Relaxed crystal structures

UGaGe (Cc), relaxed in r2SCAN:
{"group": "Cc", "cell": {"a": 5.995, "b": 5.996, "c": 7.771, "beta": 112.35}, "sites": [["U", "4a", 0, 0.1147, 0], ["Ga", "4a", 0.1124, 0.4118, 0.6655], ["Ge", "4a", 0.3888, 0.1066, 0.8309]]}

UPtGe (P63mc), relaxed in r2SCAN:
{"group": "P6_3mc", "cell": {"a": 4.347, "c": 7.521}, "sites": [["U", "2a", 0, 0, 0.25], ["Pt", "2b", "1/3", "2/3", 0.0295], ["Ge", "2b", "1/3", "2/3", 0.4781]]}

UPtGe (P63/mmc), relaxed in r2SCAN:
{"group": "P6_3/mmc", "cell": {"a": 4.342, "c": 15.104}, "sites": [["U", "2a", 0, 0, 0], ["U", "2b", 0, 0, 0.25], ["Pt", "4f", "1/3", "2/3", 0.1372], ["Ge", "4f", "1/3", "2/3", 0.6175]]}
